Relaxed point defects in SiFe2Ti (F-43m)

Each is one defect in a periodic cell, named by the atoms that it adds and removes. Nearby atoms may have rearranged, and its site needn't be the most stable one. Unless it was free, the lattice is the bulk crystal's, which may come from another functional.

One interstitial C atom (CFe32Si16Ti16, net moment 58.2 μB), relaxed in r2SCAN with the lattice free:
65
Lattice="-5.5845 6.1824 5.2172 -6.3809 -6.3802 4.6115 6.1818 -5.5849 5.2175" pbc="T T T"
Fe -2.774 -2.753 2.096
Ti -4.382 -4.4 3.267
Ti 1.839 -3.996 3.564
Ti -1.054 -1.102 3.564
Ti -3.98 1.861 3.562
Fe -1.67 -4.612 4
Fe -4.75 -1.832 3.975
Fe 4.311 -4.477 4.142
Fe 1.404 -1.537 4.149
Fe -1.535 1.369 4.142
Si -6.079 -6.086 4.474
Si -5.695 0.199 4.894
Si 0.228 -5.67 4.975
Si -2.728 -2.713 4.975
Fe -3.173 -0.229 5.206
Fe -0.21 -3.151 5.278
Fe -1.4 -7.297 5.917
Fe -4.356 -4.341 5.917
Fe -7.284 -1.445 5.857
Fe -3.937 1.963 6.141
Fe -6.863 4.889 6.141
Fe 1.969 -3.943 6.179
Fe -1.001 -0.972 6.179
Ti 1.096 -7.736 6.515
Ti -4.795 -1.845 6.514
Ti -7.762 1.064 6.54
Ti -1.841 -4.782 6.55
Ti 4.453 -4.394 6.698
Ti 1.474 -1.468 6.7
Ti -1.452 1.512 6.698
Ti -4.383 4.443 6.695
Fe -2.934 -8.81 7.045
Fe -5.869 -5.874 7.045
Fe -8.812 -2.935 7.059
Fe -5.397 0.467 7.313
Si -3.552 -6.493 7.417
Fe 0.469 -5.419 7.385
Si -6.497 -3.549 7.38
Fe -2.478 -2.472 7.385
Si -6.046 2.78 7.611
Si 2.782 -6.06 7.703
Si -3.118 -0.159 7.703
Si -0.176 -3.117 7.767
C -8.47 0.356 8.422
Ti -1.13 -7.048 8.5
Ti -4.107 -4.071 8.499
Ti -7.043 -1.14 8.484
Ti -0.782 -0.74 8.779
Fe -1.579 -4.52 9.167
Fe -4.476 -1.508 9.193
Fe 1.628 -1.313 9.33
Si -2.839 -8.722 9.741
Si -5.782 -5.78 9.741
Si -8.73 -2.838 9.691
Fe -0.257 -9.105 10.005
Fe -3.225 -6.166 9.999
Fe -6.164 -3.197 10.004
Si -2.445 -2.454 10.112
Fe -9.109 -0.283 10.145
Fe 0.038 -2.903 10.388
Fe -2.873 0.068 10.423
Fe -4.089 -4.043 11.074
Fe -5.579 -5.571 12.276
Si -3.326 -6.267 12.506
Si -6.193 -3.255 12.598
